Relaxed structures from a DFT study of MoF6 adsorbed on Mo(110), with half a layer of O in threefold hollows (2×1)

They can include metastable forms and reference structures, such as a clean host or a free molecule. Learned potentials proposed many of the starting structures, and made any amorphous part.

A slab (F6Mo65O8), relaxed in r2SCAN+rVV10 with the first 32 atoms held:
79
Lattice="10.8912 0 0 -3.6304 10.2683 0 0 0 29" pbc="T T F"
Mo 0.908 1.284 5
Mo 3.63 1.284 5
Mo 6.353 1.284 5
Mo 9.076 1.284 5
Mo 0 3.851 5
Mo 2.723 3.851 5
Mo 5.446 3.851 5
Mo 8.168 3.851 5
Mo -0.908 6.418 5
Mo 1.815 6.418 5
Mo 4.538 6.418 5
Mo 7.261 6.418 5
Mo -1.815 8.985 5
Mo 0.908 8.985 5
Mo 3.63 8.985 5
Mo 6.353 8.985 5
Mo 0 0 7.223
Mo 2.723 0 7.223
Mo 5.446 0 7.223
Mo 8.168 0 7.223
Mo -0.908 2.567 7.223
Mo 1.815 2.567 7.223
Mo 4.538 2.567 7.223
Mo 7.261 2.567 7.223
Mo -1.815 5.134 7.223
Mo 0.908 5.134 7.223
Mo 3.63 5.134 7.223
Mo 6.353 5.134 7.223
Mo -2.723 7.701 7.223
Mo 0 7.701 7.223
Mo 2.723 7.701 7.223
Mo 5.446 7.701 7.223
Mo 3.613 1.303 9.421
Mo 9.05 1.298 9.422
Mo 2.696 3.855 9.436
Mo 8.14 3.877 9.444
Mo 1.802 6.428 9.438
Mo 7.261 6.424 9.449
Mo 0.904 8.997 9.435
Mo 6.341 8.997 9.442
Mo 0.894 1.297 9.479
Mo 6.348 1.288 9.483
Mo 5.457 3.845 9.456
Mo -0.036 3.873 9.472
Mo -0.925 6.436 9.498
Mo 4.536 6.427 9.48
Mo -1.82 9.007 9.475
Mo 3.618 8.999 9.466
Mo 3.562 5.114 11.529
Mo 5.343 0.033 11.62
Mo 10.795 0.114 11.629
Mo 4.43 2.648 11.62
Mo 9.86 2.671 11.61
Mo -0.038 7.718 11.646
Mo 5.416 7.669 11.596
Mo 2.741 0.001 11.672
Mo 1.804 2.535 11.688
Mo 7.25 2.537 11.679
Mo 0.896 5.127 11.722
Mo 6.352 5.147 11.703
Mo 8.977 5.185 11.723
Mo 2.614 7.731 11.697
Mo 8.05 7.809 11.684
Mo 4.56 10.241 11.686
O 1.293 0.915 12.814
O 6.748 0.907 12.786
O 0.394 3.465 12.817
O 5.814 3.494 12.804
O 2.365 6.04 12.821
O -0.479 6.106 12.832
O 4.102 8.613 12.798
O -1.336 8.689 12.812
F 5.536 6.227 13.466
F 7.935 5.202 13.676
F 7.411 7.737 13.815
Mo 6.9 6.317 15.062
F 6.042 4.789 15.539
F 8.441 6.668 15.966
F 5.881 7.353 16.214

A slab (F6Mo65O8), relaxed in r2SCAN+rVV10 with the first 32 atoms held:
79
Lattice="10.8912 0 0 -3.6304 10.2683 0 0 0 29" pbc="T T F"
Mo 0.908 1.284 5
Mo 3.63 1.284 5
Mo 6.353 1.284 5
Mo 9.076 1.284 5
Mo 0 3.851 5
Mo 2.723 3.851 5
Mo 5.446 3.851 5
Mo 8.168 3.851 5
Mo -0.908 6.418 5
Mo 1.815 6.418 5
Mo 4.538 6.418 5
Mo 7.261 6.418 5
Mo -1.815 8.985 5
Mo 0.908 8.985 5
Mo 3.63 8.985 5
Mo 6.353 8.985 5
Mo 0 0 7.223
Mo 2.723 0 7.223
Mo 5.446 0 7.223
Mo 8.168 0 7.223
Mo -0.908 2.567 7.223
Mo 1.815 2.567 7.223
Mo 4.538 2.567 7.223
Mo 7.261 2.567 7.223
Mo -1.815 5.134 7.223
Mo 0.908 5.134 7.223
Mo 3.63 5.134 7.223
Mo 6.353 5.134 7.223
Mo -2.723 7.701 7.223
Mo 0 7.701 7.223
Mo 2.723 7.701 7.223
Mo 5.446 7.701 7.223
Mo 3.627 1.291 9.431
Mo 2.708 3.87 9.433
Mo 8.143 3.857 9.416
Mo 7.226 6.426 9.428
Mo 0.887 8.984 9.416
Mo 0.924 1.29 9.477
Mo 6.319 1.302 9.46
Mo 9.076 1.283 9.45
Mo -0.008 3.845 9.468
Mo 5.426 3.869 9.486
Mo -0.91 6.422 9.478
Mo 1.804 6.423 9.459
Mo 4.54 6.419 9.479
Mo -1.807 8.994 9.482
Mo 3.645 8.988 9.468
Mo 6.358 9.001 9.456
Mo 8.155 0.048 11.542
Mo 2.657 7.831 11.548
Mo 5.432 0.031 11.636
Mo 4.428 2.663 11.621
Mo 9.901 2.657 11.607
Mo 8.983 5.193 11.604
Mo 8.105 7.717 11.59
Mo 1.835 2.514 11.67
Mo 7.288 2.573 11.684
Mo 0.926 5.075 11.705
Mo 3.538 5.147 11.69
Mo 6.377 5.111 11.672
Mo -0.872 10.229 11.667
Mo 10.818 0.06 11.759
Mo 0.082 7.68 11.784
Mo 5.524 7.723 11.84
O 1.376 0.918 12.83
O 6.786 0.932 12.796
O 0.421 3.425 12.814
O 5.857 3.492 12.802
O -0.547 5.97 12.795
O 4.978 6.098 12.807
O -1.447 8.599 12.778
O 5.774 9.403 12.873
F 2.317 5.412 13.591
F 3.204 7.862 13.635
F 0.809 7.784 13.96
Mo 2.168 6.881 15.039
F 3.792 6.292 15.643
F 0.837 5.918 15.816
F 2.173 8.245 16.288

A slab (F6Mo65O8), relaxed in r2SCAN+rVV10 with the first 32 atoms held:
79
Lattice="10.8912 0 0 -3.6304 10.2683 0 0 0 29" pbc="T T F"
Mo 0.908 1.284 5
Mo 3.63 1.284 5
Mo 6.353 1.284 5
Mo 9.076 1.284 5
Mo 0 3.851 5
Mo 2.723 3.851 5
Mo 5.446 3.851 5
Mo 8.168 3.851 5
Mo -0.908 6.418 5
Mo 1.815 6.418 5
Mo 4.538 6.418 5
Mo 7.261 6.418 5
Mo -1.815 8.985 5
Mo 0.908 8.985 5
Mo 3.63 8.985 5
Mo 6.353 8.985 5
Mo 0 0 7.223
Mo 2.723 0 7.223
Mo 5.446 0 7.223
Mo 8.168 0 7.223
Mo -0.908 2.567 7.223
Mo 1.815 2.567 7.223
Mo 4.538 2.567 7.223
Mo 7.261 2.567 7.223
Mo -1.815 5.134 7.223
Mo 0.908 5.134 7.223
Mo 3.63 5.134 7.223
Mo 6.353 5.134 7.223
Mo -2.723 7.701 7.223
Mo 0 7.701 7.223
Mo 2.723 7.701 7.223
Mo 5.446 7.701 7.223
Mo 3.597 1.322 9.439
Mo 9.077 1.254 9.402
Mo 2.717 3.876 9.443
Mo 8.177 3.855 9.426
Mo 1.79 6.432 9.434
Mo 7.255 6.408 9.429
Mo 0.879 9.026 9.412
Mo 6.341 8.959 9.427
Mo 0.904 1.277 9.491
Mo 6.363 1.293 9.468
Mo 0.003 3.84 9.499
Mo 5.455 3.858 9.482
Mo -0.916 6.425 9.488
Mo 4.533 6.415 9.482
Mo -1.837 9.005 9.483
Mo 3.626 8.98 9.475
Mo 5.312 0.1 11.607
Mo 9.909 2.496 11.613
Mo 4.47 2.682 11.627
Mo 3.541 5.266 11.637
Mo 8.077 7.711 11.624
Mo 2.641 7.77 11.621
Mo 7.308 2.494 11.659
Mo 1.965 2.734 11.731
Mo 6.424 5.078 11.693
Mo 9.045 5.146 11.696
Mo 0.891 5.203 11.717
Mo 5.474 7.618 11.68
Mo 0.018 7.809 11.654
Mo 4.569 10.177 11.673
Mo 7.075 10.2 11.73
Mo 2.82 0.06 11.769
O 0.539 1.58 12.727
O 6.765 0.862 12.767
O 5.898 3.443 12.8
O -0.601 3.999 12.769
O 4.993 6.006 12.816
O -0.388 6.308 12.802
O 4.028 8.575 12.804
O -1.468 8.671 12.75
F 1.837 3.101 13.818
F 7.203 9.938 13.826
F 2.62 0.653 13.855
Mo 0.962 1.35 14.71
F -0.716 2.073 14.993
F 0.93 0.027 15.972
F 1.783 2.289 16.054

A slab (F6Mo65O8), relaxed in r2SCAN+rVV10 with the first 32 atoms held:
79
Lattice="10.8912 0 0 -3.6304 10.2683 0 0 0 29" pbc="T T F"
Mo 0.908 1.284 5
Mo 3.63 1.284 5
Mo 6.353 1.284 5
Mo 9.076 1.284 5
Mo 0 3.851 5
Mo 2.723 3.851 5
Mo 5.446 3.851 5
Mo 8.168 3.851 5
Mo -0.908 6.418 5
Mo 1.815 6.418 5
Mo 4.538 6.418 5
Mo 7.261 6.418 5
Mo -1.815 8.985 5
Mo 0.908 8.985 5
Mo 3.63 8.985 5
Mo 6.353 8.985 5
Mo 0 0 7.223
Mo 2.723 0 7.223
Mo 5.446 0 7.223
Mo 8.168 0 7.223
Mo -0.908 2.567 7.223
Mo 1.815 2.567 7.223
Mo 4.538 2.567 7.223
Mo 7.261 2.567 7.223
Mo -1.815 5.134 7.223
Mo 0.908 5.134 7.223
Mo 3.63 5.134 7.223
Mo 6.353 5.134 7.223
Mo -2.723 7.701 7.223
Mo 0 7.701 7.223
Mo 2.723 7.701 7.223
Mo 5.446 7.701 7.223
Mo 3.598 1.29 9.437
Mo 9.057 1.292 9.418
Mo 2.707 3.869 9.448
Mo 8.152 3.88 9.438
Mo 1.806 6.432 9.416
Mo 7.263 6.425 9.437
Mo 0.903 9.014 9.43
Mo 0.891 1.29 9.467
Mo 6.347 1.297 9.477
Mo 5.405 3.84 9.464
Mo -0.022 3.876 9.478
Mo -0.903 6.436 9.478
Mo 4.527 6.419 9.465
Mo -1.834 8.994 9.5
Mo 3.628 8.992 9.476
Mo 6.341 9.002 9.452
Mo 5.317 0.129 11.64
Mo 4.433 2.597 11.639
Mo 9.871 2.619 11.607
Mo 6.329 5.132 11.617
Mo 8.104 7.716 11.636
Mo 2.659 7.75 11.623
Mo 8.14 0.001 11.664
Mo 10.761 0.154 11.68
Mo 1.771 2.527 11.686
Mo 7.265 2.551 11.66
Mo 0.873 5.138 11.651
Mo 3.474 5.299 11.68
Mo 0.033 7.702 11.66
Mo 5.429 7.688 11.691
Mo -0.911 10.242 11.688
Mo 8.929 5.221 11.811
O 6.755 0.935 12.805
O 0.357 3.491 12.782
O -0.408 6.123 12.834
O -1.367 8.605 12.79
O 4.03 8.646 12.805
O 1.336 0.915 12.854
O 5.89 3.491 12.915
O 5.03 5.975 12.953
F 3.222 3.518 13.089
F 6.9 8.681 13.093
F 8.361 4.961 13.823
Mo 6.32 4.94 14.3
F 6.738 6.579 14.991
F 4.675 4.698 15.121
F 6.968 3.582 15.365

A slab (F6Mo65O8), relaxed in r2SCAN+rVV10 with the first 32 atoms held:
79
Lattice="10.8912 0 0 -3.6304 10.2683 0 0 0 29" pbc="T T F"
Mo 0.908 1.284 5
Mo 3.63 1.284 5
Mo 6.353 1.284 5
Mo 9.076 1.284 5
Mo 0 3.851 5
Mo 2.723 3.851 5
Mo 5.446 3.851 5
Mo 8.168 3.851 5
Mo -0.908 6.418 5
Mo 1.815 6.418 5
Mo 4.538 6.418 5
Mo 7.261 6.418 5
Mo -1.815 8.985 5
Mo 0.908 8.985 5
Mo 3.63 8.985 5
Mo 6.353 8.985 5
Mo 0 0 7.223
Mo 2.723 0 7.223
Mo 5.446 0 7.223
Mo 8.168 0 7.223
Mo -0.908 2.567 7.223
Mo 1.815 2.567 7.223
Mo 4.538 2.567 7.223
Mo 7.261 2.567 7.223
Mo -1.815 5.134 7.223
Mo 0.908 5.134 7.223
Mo 3.63 5.134 7.223
Mo 6.353 5.134 7.223
Mo -2.723 7.701 7.223
Mo 0 7.701 7.223
Mo 2.723 7.701 7.223
Mo 5.446 7.701 7.223
Mo 3.606 1.302 9.434
Mo 9.071 1.293 9.43
Mo 5.446 3.847 9.447
Mo 2.704 3.866 9.423
Mo 8.162 3.861 9.413
Mo 7.264 6.426 9.448
Mo 0.871 9.001 9.423
Mo 6.326 8.995 9.418
Mo 0.892 1.298 9.489
Mo 6.344 1.288 9.471
Mo -0.001 3.849 9.488
Mo -0.921 6.426 9.501
Mo 1.812 6.438 9.451
Mo 4.529 6.425 9.486
Mo -1.834 8.999 9.484
Mo 3.617 9.001 9.48
Mo 5.33 0.029 11.638
Mo 10.788 0.017 11.636
Mo 4.412 2.726 11.616
Mo 3.633 5.183 11.632
Mo 7.278 2.516 11.67
Mo 1.87 2.581 11.728
Mo 9.778 2.628 11.703
Mo -1.788 5.082 11.706
Mo 0.916 5.148 11.654
Mo 6.359 5.123 11.652
Mo -0.061 7.704 11.677
Mo 5.416 7.706 11.657
Mo 7.977 7.806 11.657
Mo 2.535 7.866 11.664
Mo 4.532 10.216 11.676
Mo -0.915 10.253 11.694
O 1.25 0.938 12.786
O 6.698 0.898 12.781
O 5.899 3.449 12.791
O 5.016 6.066 12.796
O 4.041 8.631 12.825
O -1.418 8.651 12.818
O -0.414 6.037 12.942
F 2.423 6.144 13.057
F 7.824 6.066 13.073
O 1.181 3.762 13.27
F 9.927 2.457 13.712
Mo -0.241 4.4 14.293
F 8.903 4.554 14.864
F 0.523 5.795 15.231
F 0.165 3.329 15.74

A slab (F6Mo65O8), relaxed in r2SCAN+rVV10 with the first 32 atoms held:
79
Lattice="10.8912 0 0 -3.6304 10.2683 0 0 0 29" pbc="T T F"
Mo 0.908 1.284 5
Mo 3.63 1.284 5
Mo 6.353 1.284 5
Mo 9.076 1.284 5
Mo 0 3.851 5
Mo 2.723 3.851 5
Mo 5.446 3.851 5
Mo 8.168 3.851 5
Mo -0.908 6.418 5
Mo 1.815 6.418 5
Mo 4.538 6.418 5
Mo 7.261 6.418 5
Mo -1.815 8.985 5
Mo 0.908 8.985 5
Mo 3.63 8.985 5
Mo 6.353 8.985 5
Mo 0 0 7.223
Mo 2.723 0 7.223
Mo 5.446 0 7.223
Mo 8.168 0 7.223
Mo -0.908 2.567 7.223
Mo 1.815 2.567 7.223
Mo 4.538 2.567 7.223
Mo 7.261 2.567 7.223
Mo -1.815 5.134 7.223
Mo 0.908 5.134 7.223
Mo 3.63 5.134 7.223
Mo 6.353 5.134 7.223
Mo -2.723 7.701 7.223
Mo 0 7.701 7.223
Mo 2.723 7.701 7.223
Mo 5.446 7.701 7.223
Mo 3.606 1.292 9.439
Mo 9.055 1.295 9.417
Mo 2.704 3.864 9.45
Mo 8.149 3.871 9.427
Mo 1.81 6.43 9.445
Mo 7.271 6.427 9.431
Mo 0.899 9.013 9.424
Mo 6.33 9.003 9.421
Mo 0.89 1.282 9.47
Mo 6.35 1.293 9.483
Mo 5.405 3.838 9.459
Mo -0.026 3.868 9.467
Mo -0.908 6.434 9.483
Mo 4.529 6.429 9.494
Mo -1.826 8.997 9.477
Mo 3.626 8.995 9.481
Mo 5.341 0.077 11.64
Mo 10.789 0.091 11.627
Mo 4.46 2.614 11.645
Mo 9.875 2.683 11.591
Mo 6.345 5.116 11.603
Mo 2.598 7.769 11.642
Mo 8.051 7.8 11.617
Mo 7.279 2.522 11.671
Mo 1.79 2.561 11.686
Mo 0.846 5.157 11.675
Mo 3.51 5.18 11.708
Mo -0.01 7.723 11.653
Mo 5.46 7.677 11.667
Mo 4.562 10.22 11.694
Mo -0.898 10.264 11.691
Mo 8.956 5.152 11.806
O 1.298 0.911 12.812
O 6.768 0.899 12.804
O 0.388 3.486 12.807
O -0.455 6.16 12.823
O -1.431 8.641 12.789
O 4.062 8.607 12.81
O 5.931 3.489 12.942
O 5.063 5.981 12.912
F 3.255 3.439 13.154
F 2.319 6.058 13.175
F 8.381 4.963 13.814
Mo 6.346 4.969 14.288
F 6.769 6.645 14.906
F 4.702 4.749 15.112
F 7 3.665 15.411

A slab (F6Mo65O8, net moment 1.8 μB), relaxed in r2SCAN+rVV10 with the first 32 atoms held:
79
Lattice="10.8912 0 0 -3.6304 10.2683 0 0 0 29" pbc="T T F"
Mo 0.908 1.284 5
Mo 3.63 1.284 5
Mo 6.353 1.284 5
Mo 9.076 1.284 5
Mo 0 3.851 5
Mo 2.723 3.851 5
Mo 5.446 3.851 5
Mo 8.168 3.851 5
Mo -0.908 6.418 5
Mo 1.815 6.418 5
Mo 4.538 6.418 5
Mo 7.261 6.418 5
Mo -1.815 8.985 5
Mo 0.908 8.985 5
Mo 3.63 8.985 5
Mo 6.353 8.985 5
Mo 0 0 7.223
Mo 2.723 0 7.223
Mo 5.446 0 7.223
Mo 8.168 0 7.223
Mo -0.908 2.567 7.223
Mo 1.815 2.567 7.223
Mo 4.538 2.567 7.223
Mo 7.261 2.567 7.223
Mo -1.815 5.134 7.223
Mo 0.908 5.134 7.223
Mo 3.63 5.134 7.223
Mo 6.353 5.134 7.223
Mo -2.723 7.701 7.223
Mo 0 7.701 7.223
Mo 2.723 7.701 7.223
Mo 5.446 7.701 7.223
Mo 3.612 1.303 9.421
Mo 9.052 1.299 9.42
Mo 2.698 3.856 9.437
Mo 8.138 3.877 9.442
Mo 1.803 6.428 9.439
Mo 0.903 8.997 9.435
Mo 6.343 8.998 9.436
Mo 0.896 1.298 9.477
Mo 6.347 1.287 9.482
Mo 5.454 3.846 9.458
Mo -0.034 3.873 9.47
Mo -0.925 6.438 9.497
Mo 4.539 6.426 9.486
Mo 7.258 6.423 9.454
Mo -1.82 9.007 9.474
Mo 3.617 8.999 9.465
Mo 3.564 5.115 11.54
Mo 5.341 0.033 11.621
Mo 10.795 0.108 11.625
Mo 4.431 2.653 11.619
Mo 9.861 2.67 11.609
Mo -0.046 7.716 11.647
Mo 5.415 7.678 11.599
Mo 2.741 0 11.673
Mo 1.804 2.535 11.689
Mo 7.246 2.532 11.675
Mo 0.898 5.127 11.723
Mo 6.37 5.158 11.73
Mo 8.985 5.18 11.705
Mo 2.605 7.737 11.693
Mo 8.048 7.815 11.692
Mo 4.561 10.241 11.684
O 1.29 0.916 12.809
O 6.748 0.906 12.781
O 0.395 3.466 12.814
O 5.816 3.476 12.801
O 2.359 6.046 12.819
O -0.488 6.095 12.83
O 4.095 8.622 12.792
O -1.342 8.689 12.817
F 5.394 6.214 13.387
F 7.827 5.212 13.554
F 7.326 7.757 13.767
Mo 6.787 6.348 15.06
F 6.036 4.73 15.481
F 5.764 7.495 16.109
F 8.237 6.58 16.172

A slab (Mo64O8), relaxed in r2SCAN+rVV10 with the first 32 atoms held:
72
Lattice="10.8912 0 0 -3.6304 10.2683 0 0 0 25" pbc="T T F"
Mo 0.908 1.284 5
Mo 3.63 1.284 5
Mo 6.353 1.284 5
Mo 9.076 1.284 5
Mo 0 3.851 5
Mo 2.723 3.851 5
Mo 5.446 3.851 5
Mo 8.168 3.851 5
Mo -0.908 6.418 5
Mo 1.815 6.418 5
Mo 4.538 6.418 5
Mo 7.261 6.418 5
Mo -1.815 8.985 5
Mo 0.908 8.985 5
Mo 3.63 8.985 5
Mo 6.353 8.985 5
Mo 0 0 7.223
Mo 2.723 0 7.223
Mo 5.446 0 7.223
Mo 8.168 0 7.223
Mo -0.908 2.567 7.223
Mo 1.815 2.567 7.223
Mo 4.538 2.567 7.223
Mo 7.261 2.567 7.223
Mo -1.815 5.134 7.223
Mo 0.908 5.134 7.223
Mo 3.63 5.134 7.223
Mo 6.353 5.134 7.223
Mo -2.723 7.701 7.223
Mo 0 7.701 7.223
Mo 2.723 7.701 7.223
Mo 5.446 7.701 7.223
Mo 3.614 1.294 9.434
Mo 9.044 1.303 9.434
Mo 2.703 3.854 9.443
Mo 8.144 3.874 9.435
Mo 7.249 6.434 9.409
Mo 0.898 8.992 9.443
Mo 0.895 1.289 9.485
Mo 6.346 1.294 9.489
Mo 5.454 3.848 9.457
Mo -0.019 3.859 9.47
Mo -0.914 6.422 9.483
Mo 1.804 6.428 9.454
Mo 4.52 6.431 9.479
Mo -1.822 8.998 9.485
Mo 3.604 9.011 9.467
Mo 6.33 8.998 9.453
Mo 5.339 0.035 11.637
Mo 10.785 0.122 11.64
Mo 4.436 2.649 11.636
Mo 9.868 2.666 11.618
Mo 3.588 5.129 11.568
Mo 8.969 5.251 11.622
Mo 5.464 7.679 11.589
Mo 8.049 7.778 11.646
Mo 1.818 2.534 11.694
Mo 7.275 2.561 11.707
Mo 0.924 5.122 11.732
Mo 6.343 5.156 11.661
Mo -0.043 7.721 11.663
Mo 2.639 7.738 11.711
Mo -0.9 10.252 11.7
Mo 4.546 10.267 11.69
O 1.304 0.921 12.831
O 6.724 0.926 12.807
O 0.398 3.47 12.814
O 5.795 3.594 12.809
O -0.517 6.079 12.807
O 2.381 6.057 12.85
O -1.444 8.64 12.822
O 4.147 8.604 12.806

A slab (F6Mo65O8, net moment 1.5 μB), relaxed in rev-vdW-DF2 with the first 32 atoms held:
79
Lattice="10.9054 0 0 -3.6351 10.2817 0 0 0 29.0377" pbc="T T F"
Mo 0.909 1.286 5.007
Mo 3.635 1.286 5.007
Mo 6.361 1.286 5.007
Mo 9.088 1.286 5.007
Mo 0 3.856 5.007
Mo 2.727 3.856 5.007
Mo 5.453 3.856 5.007
Mo 8.179 3.856 5.007
Mo -0.909 6.426 5.007
Mo 1.817 6.426 5.007
Mo 4.544 6.426 5.007
Mo 7.27 6.426 5.007
Mo -1.817 8.997 5.007
Mo 0.909 8.997 5.007
Mo 3.635 8.997 5.007
Mo 6.361 8.997 5.007
Mo 0 0 7.232
Mo 2.727 0 7.232
Mo 5.453 0 7.232
Mo 8.179 0 7.232
Mo -0.909 2.57 7.232
Mo 1.817 2.57 7.232
Mo 4.544 2.57 7.232
Mo 7.27 2.57 7.232
Mo -1.817 5.141 7.232
Mo 0.909 5.141 7.232
Mo 3.635 5.141 7.232
Mo 6.361 5.141 7.232
Mo -2.727 7.711 7.232
Mo 0 7.711 7.232
Mo 2.727 7.711 7.232
Mo 5.453 7.711 7.232
Mo 3.615 1.306 9.43
Mo 9.061 1.302 9.433
Mo 2.697 3.86 9.446
Mo 1.804 6.437 9.45
Mo 0.905 9.011 9.445
Mo 0.893 1.3 9.489
Mo 6.356 1.289 9.496
Mo -0.038 3.88 9.484
Mo 5.462 3.852 9.469
Mo 8.147 3.885 9.456
Mo -0.927 6.445 9.508
Mo 4.543 6.434 9.489
Mo 7.267 6.434 9.463
Mo -1.824 9.018 9.488
Mo 3.621 9.01 9.478
Mo 6.35 9.01 9.454
Mo 3.566 5.12 11.543
Mo 5.346 0.041 11.635
Mo 10.804 0.126 11.643
Mo 4.43 2.649 11.633
Mo 9.873 2.681 11.628
Mo 5.417 7.686 11.609
Mo 2.738 0.01 11.681
Mo 1.799 2.546 11.701
Mo 7.249 2.547 11.688
Mo 0.891 5.14 11.734
Mo 6.358 5.163 11.734
Mo 8.982 5.206 11.728
Mo -0.043 7.733 11.657
Mo 2.607 7.744 11.712
Mo 8.057 7.828 11.703
Mo 4.558 10.259 11.695
O 1.301 0.92 12.838
O 6.762 0.914 12.808
O 0.397 3.473 12.844
O 5.818 3.494 12.823
O 2.369 6.046 12.841
O 4.103 8.631 12.816
O -1.334 8.707 12.832
O -0.483 6.114 12.851
F 5.485 6.239 13.476
F 7.918 5.198 13.672
F 7.421 7.759 13.848
Mo 6.878 6.337 15.102
F 6.088 4.758 15.608
F 8.359 6.575 16.178
F 5.85 7.47 16.172

A slab (F6Mo65O8, net moment 1.7 μB), relaxed in vdW-DF2 with the first 32 atoms held:
79
Lattice="11.1831 0 0 -3.7277 10.5435 0 0 0 29.7772" pbc="T T F"
Mo 0.932 1.318 5.134
Mo 3.727 1.318 5.134
Mo 6.523 1.318 5.134
Mo 9.319 1.318 5.134
Mo 0 3.954 5.134
Mo 2.796 3.954 5.134
Mo 5.592 3.954 5.134
Mo 8.387 3.954 5.134
Mo -0.932 6.59 5.134
Mo 1.864 6.59 5.134
Mo 4.66 6.59 5.134
Mo 7.456 6.59 5.134
Mo -1.864 9.226 5.134
Mo 0.932 9.226 5.134
Mo 3.727 9.226 5.134
Mo 6.523 9.226 5.134
Mo 0 0 7.417
Mo 2.796 0 7.417
Mo 5.592 0 7.417
Mo 8.387 0 7.417
Mo -0.932 2.636 7.417
Mo 1.864 2.636 7.417
Mo 4.66 2.636 7.417
Mo 7.456 2.636 7.417
Mo -1.864 5.272 7.417
Mo 0.932 5.272 7.417
Mo 3.727 5.272 7.417
Mo 6.523 5.272 7.417
Mo -2.796 7.907 7.417
Mo 0 7.907 7.417
Mo 2.796 7.907 7.417
Mo 5.592 7.907 7.417
Mo 0.921 1.332 9.734
Mo 3.712 1.341 9.673
Mo 6.521 1.321 9.74
Mo 9.294 1.333 9.675
Mo -0.039 3.979 9.727
Mo 2.764 3.956 9.684
Mo 5.606 3.951 9.711
Mo 8.354 3.983 9.695
Mo 1.848 6.602 9.69
Mo 4.665 6.597 9.743
Mo 7.457 6.599 9.713
Mo -1.869 9.249 9.73
Mo 0.926 9.241 9.683
Mo 3.715 9.239 9.721
Mo 6.512 9.241 9.69
Mo -0.948 6.609 9.754
Mo 3.649 5.23 11.825
Mo 5.478 0.027 11.938
Mo 11.07 0.11 11.946
Mo 4.529 2.731 11.933
Mo 10.104 2.756 11.921
Mo 5.572 7.873 11.912
Mo 2.831 0.003 11.982
Mo 1.86 2.598 12.002
Mo 7.45 2.596 11.988
Mo 0.928 5.26 12.041
Mo 6.538 5.286 12.039
Mo 9.207 5.316 12.031
Mo -0.037 7.92 11.954
Mo 2.638 7.957 12.004
Mo 8.237 8.041 12.011
Mo 4.698 10.512 12
O 1.322 0.934 13.131
O 6.928 0.923 13.104
O 0.405 3.553 13.135
O 5.969 3.562 13.12
O 2.447 6.202 13.135
O -0.504 6.26 13.149
O 4.212 8.841 13.106
O -1.359 8.929 13.131
F 5.616 6.397 13.785
F 8.108 5.304 13.998
F 7.651 7.91 14.215
Mo 7.04 6.473 15.489
F 6.223 4.853 15.948
F 5.996 7.663 16.542
F 8.514 6.644 16.647

A slab (F6Mo65O8), relaxed in rev-vdW-DF2 with the first 32 atoms held:
79
Lattice="10.9054 0 0 -3.6351 10.2817 0 0 0 29.0377" pbc="T T F"
Mo 0.909 1.286 5.007
Mo 3.635 1.286 5.007
Mo 6.361 1.286 5.007
Mo 9.088 1.286 5.007
Mo 0 3.856 5.007
Mo 2.727 3.856 5.007
Mo 5.453 3.856 5.007
Mo 8.179 3.856 5.007
Mo -0.909 6.426 5.007
Mo 1.817 6.426 5.007
Mo 4.544 6.426 5.007
Mo 7.27 6.426 5.007
Mo -1.817 8.997 5.007
Mo 0.909 8.997 5.007
Mo 3.635 8.997 5.007
Mo 6.361 8.997 5.007
Mo 0 0 7.232
Mo 2.727 0 7.232
Mo 5.453 0 7.232
Mo 8.179 0 7.232
Mo -0.909 2.57 7.232
Mo 1.817 2.57 7.232
Mo 4.544 2.57 7.232
Mo 7.27 2.57 7.232
Mo -1.817 5.141 7.232
Mo 0.909 5.141 7.232
Mo 3.635 5.141 7.232
Mo 6.361 5.141 7.232
Mo -2.727 7.711 7.232
Mo 0 7.711 7.232
Mo 2.727 7.711 7.232
Mo 5.453 7.711 7.232
Mo 3.608 1.304 9.445
Mo 9.081 1.296 9.439
Mo 2.704 3.872 9.436
Mo 8.171 3.866 9.425
Mo 0.873 9.013 9.434
Mo 6.334 9.008 9.428
Mo 0.892 1.298 9.5
Mo 6.351 1.29 9.484
Mo -0.002 3.855 9.501
Mo 5.45 3.853 9.459
Mo -0.922 6.433 9.509
Mo 1.813 6.447 9.464
Mo 4.536 6.433 9.495
Mo 7.274 6.436 9.457
Mo -1.836 9.009 9.496
Mo 3.622 9.014 9.491
Mo 10.796 0.026 11.646
Mo 4.419 2.729 11.633
Mo 3.629 5.2 11.644
Mo 5.333 0.041 11.653
Mo 7.28 2.526 11.68
Mo 1.868 2.586 11.746
Mo 9.796 2.632 11.713
Mo -1.797 5.101 11.718
Mo 0.909 5.144 11.67
Mo 6.37 5.134 11.666
Mo -0.065 7.713 11.688
Mo 5.419 7.718 11.667
Mo 7.992 7.818 11.673
Mo 2.542 7.885 11.682
Mo 4.531 10.236 11.688
Mo -0.924 10.269 11.703
O 1.259 0.936 12.811
O 6.715 0.904 12.807
O 5.905 3.459 12.815
O 5.024 6.073 12.814
O 4.055 8.647 12.85
O -1.418 8.664 12.841
O -0.415 6.049 12.963
F 7.829 6.068 13.111
F 2.433 6.169 13.09
O 1.212 3.769 13.292
F 9.939 2.477 13.735
Mo -0.217 4.418 14.329
F 8.94 4.574 14.936
F 0.561 5.822 15.263
F 0.223 3.334 15.773
